Relaxed crystal structures

Tb2Mo3Si4 (P21/c), relaxed in r2SCAN:
{"group": "P2_1/c", "cell": {"a": 6.856, "b": 6.919, "c": 6.746, "beta": 108.86}, "sites": [["Tb", "4e", 0.309, 0.1696, 0.4373], ["Mo", "2a", 0, 0, 0], ["Mo", "4e", 0.249, 0.6623, 0.2512], ["Si", "4e", 0.0057, 0.6312, 0.8727], ["Si", "4e", 0.4094, 0.5457, 0.6305]]}

Mo3Si4N9 (P-6m2), relaxed in r2SCAN:
{"group": "P-6m2", "cell": {"a": 2.896, "c": 22.903}, "sites": [["Mo", "1a", 0, 0, 0], ["Mo", "2g", 0, 0, 0.4389], ["Si", "2h", "1/3", "2/3", 0.1301], ["Si", "2i", "2/3", "1/3", 0.3093], ["N", "2h", "1/3", "2/3", 0.0543], ["N", "2i", "2/3", "1/3", 0.1516], ["N", "2h", "1/3", "2/3", 0.2878], ["N", "2i", "2/3", "1/3", 0.3851], ["N", "1f", "2/3", "1/3", 0.5]]}

Zr2Mo3Si4 (Pnma), relaxed in r2SCAN:
{"group": "Pnma", "cell": {"a": 6.599, "b": 12.611, "c": 6.753}, "sites": [["Zr", "8d", -0.0042, 0.0943, 0.8298], ["Mo", "4c", 0.3336, 0.25, -0.0116], ["Mo", "8d", 0.1687, 0.1235, 0.3348], ["Si", "4c", 0.9662, 0.25, 0.1252], ["Si", "4c", 0.2017, 0.25, 0.6346], ["Si", "8d", 0.1649, 0.9571, 0.5416]]}
